Relaxed structures: I4/mmm In(101) on P63/mmc Ti2GaN(0001)

7 cells of In(101) on 9 of Ti2GaN(0001), with [12-1] along [11-20]; the film is strained by +2.6% and +2.0% in the plane and −3.9% along its normal. The learned potential PET-MAD placed the film on the substrate, for up to three pairs of terminations. DFT then relaxed up to 6 Å on each side of the interface, with the rest of the substrate held and the rest of the film rigid, and the same atoms of each slab alone.

The interface (Ga18In35N18Ti36), relaxed in r2SCAN+rVV10:
107
Lattice="8.9791 0 0 -4.4896 7.7761 0 0 0 38.4" pbc="T T F"
Ga -0.003 1.727 7.324
Ga 2.99 1.727 7.324
Ga 5.983 1.727 7.324
Ga -1.499 4.319 7.324
Ga 1.494 4.319 7.324
Ga 4.487 4.319 7.324
Ga -2.996 6.911 7.324
Ga -0.003 6.911 7.324
Ga 2.99 6.911 7.324
Ti 1.493 0.864 9.48
Ti 4.486 0.864 9.48
Ti 7.479 0.864 9.48
Ti -0.004 3.456 9.48
Ti 2.99 3.456 9.48
Ti 5.982 3.456 9.48
Ti -1.5 6.048 9.48
Ti 1.493 6.048 9.48
Ti 4.486 6.048 9.48
N 2.988 0.002 10.633
N 5.981 0.002 10.633
N 8.974 0.002 10.633
N 1.492 2.594 10.633
N 4.485 2.594 10.633
N 7.478 2.594 10.633
N -0.005 5.186 10.633
N 2.988 5.186 10.633
N 5.981 5.186 10.633
Ti -0.005 1.729 11.79
Ti 2.988 1.729 11.79
Ti 5.981 1.729 11.79
Ti -1.502 4.321 11.79
Ti 1.491 4.321 11.79
Ti 4.484 4.321 11.79
Ti -2.998 6.913 11.79
Ti -0.005 6.913 11.79
Ti 2.988 6.913 11.79
Ga 1.496 0.864 13.924
Ga 4.49 0.864 13.924
Ga 7.483 0.864 13.924
Ga 0 3.456 13.924
Ga 2.993 3.456 13.924
Ga 5.986 3.456 13.924
Ga -1.496 6.048 13.924
Ga 1.497 6.048 13.924
Ga 4.489 6.048 13.924
Ti -0.011 1.715 16.06
Ti 3.008 1.714 16.061
Ti 5.987 1.717 16.092
Ti -1.502 4.321 16.084
Ti 1.5 4.331 16.058
Ti 4.5 4.317 16.084
Ti -2.991 6.899 16.088
Ti 0.007 6.909 16.094
Ti 2.996 6.909 16.088
N 1.494 2.588 17.151
N 4.488 2.59 17.232
N 7.476 2.595 17.234
N -0.005 5.184 17.237
N 3.003 5.182 17.233
N -1.502 7.768 17.234
N 4.489 7.771 17.239
N 5.985 5.183 17.254
N 1.493 7.774 17.278
Ti 1.489 0.888 18.313
Ti 0.011 3.45 18.303
Ti 2.967 3.446 18.305
Ti 4.455 0.872 18.393
Ti 7.486 0.878 18.38
Ti 5.974 3.45 18.397
Ti -1.497 6.047 18.403
Ti 1.502 6.03 18.377
Ti 4.486 6.051 18.4
In 1.474 2.614 20.639
In -1.297 4.158 20.716
In 4.242 4.17 20.717
In -2.96 7.196 20.733
In 5.957 1.728 20.78
In 0.016 6.851 20.78
In 3.028 6.927 20.782
In 4.573 1.356 23.443
In 0.919 5.779 23.423
In 7.837 0.444 23.466
In 1.405 2.494 23.521
In -1.816 3.677 23.549
In 4.045 4.799 23.542
In -2.353 6.955 23.567
In 2.633 1.103 26.101
In -0.574 2.214 26.101
In 5.198 3.325 26.101
In 1.991 4.436 26.101
In -1.215 5.547 26.101
In 4.557 6.658 26.101
In 1.35 7.768 26.101
In 0.699 0.738 28.635
In 6.471 1.849 28.635
In 3.264 2.959 28.635
In 0.057 4.07 28.635
In 5.83 5.181 28.635
In 2.623 6.292 28.635
In -0.584 7.403 28.635
In 7.749 0.382 31.275
In 4.542 1.493 31.275
In 1.335 2.604 31.275
In -1.871 3.715 31.275
In 3.901 4.825 31.275
In 0.694 5.936 31.275
In -2.513 7.047 31.275

The strained slab of I4/mmm In(101) alone (In35), relaxed in r2SCAN+rVV10:
35
Lattice="8.9791 0 0 -4.4896 7.7761 0 0 0 24" pbc="T T F"
In 1.007 0.441 6.784
In 6.779 1.552 6.784
In 3.572 2.662 6.784
In 0.366 3.773 6.784
In 6.138 4.884 6.784
In 2.931 5.995 6.784
In -0.276 7.106 6.784
In 7.956 0.219 9.405
In 4.749 1.329 9.405
In 1.542 2.44 9.405
In -1.665 3.551 9.405
In 4.107 4.662 9.405
In 0.901 5.773 9.405
In -2.306 6.884 9.405
In 2.748 1.059 11.994
In -0.459 2.17 11.994
In 5.313 3.28 11.994
In 2.106 4.391 11.994
In -1.1 5.502 11.994
In 4.672 6.613 11.994
In 1.465 7.724 11.994
In 0.814 0.693 14.528
In 6.586 1.804 14.528
In 3.379 2.915 14.528
In 0.172 4.026 14.528
In 5.945 5.137 14.528
In 2.738 6.248 14.528
In -0.469 7.358 14.528
In 7.864 0.338 17.168
In 4.657 1.448 17.168
In 1.45 2.559 17.168
In -1.756 3.67 17.168
In 4.016 4.781 17.168
In 0.809 5.892 17.168
In -2.398 7.003 17.168
